Relaxed crystal structures

La4ZrN5 (I4), relaxed in r2SCAN:
{"group": "I4", "cell": {"a": 8.08, "c": 5.281}, "sites": [["La", "8c", 0.1062, 0.2998, 0], ["Zr", "2a", 0, 0, 0.4601], ["N", "2a", 0, 0, 0.0699], ["N", "8c", 0.0907, 0.2699, 0.5005]]}

La4ZrN5 (C2/m), relaxed in r2SCAN:
{"group": "C2/m", "cell": {"a": 12.131, "b": 3.593, "c": 8.989, "beta": 119.87}, "sites": [["Zr", "2a", 0, 0, 0], ["La", "4i", 0.2064, 0, 0.8073], ["La", "4i", 0.4047, 0, 0.6117], ["N", "4i", 0.179, 0, 0.2611], ["N", "4i", 0.5842, 0, 0.9123], ["N", "2c", 0, 0, 0.5]]}

La4ZrN5 (I4), relaxed in PBEsol:
{"group": "I4", "cell": {"a": 8.009, "c": 5.213}, "sites": [["La", "8c", 0.105, 0.2993, 0], ["Zr", "2a", 0, 0, 0.4642], ["N", "2a", 0, 0, 0.0669], ["N", "8c", 0.0908, 0.2701, 0.5009]]}

MgZr4N5 (C2/m), relaxed in r2SCAN:
{"group": "C2/m", "cell": {"a": 10.681, "b": 3.217, "c": 7.88, "beta": 119.55}, "sites": [["Mg", "2a", 0, 0, 0], ["Zr", "4i", 0.2033, 0, 0.8017], ["Zr", "4i", 0.4034, 0, 0.6048], ["N", "4i", 0.1969, 0, 0.296], ["N", "4i", 0.6019, 0, 0.9022], ["N", "2c", 0, 0, 0.5]]}
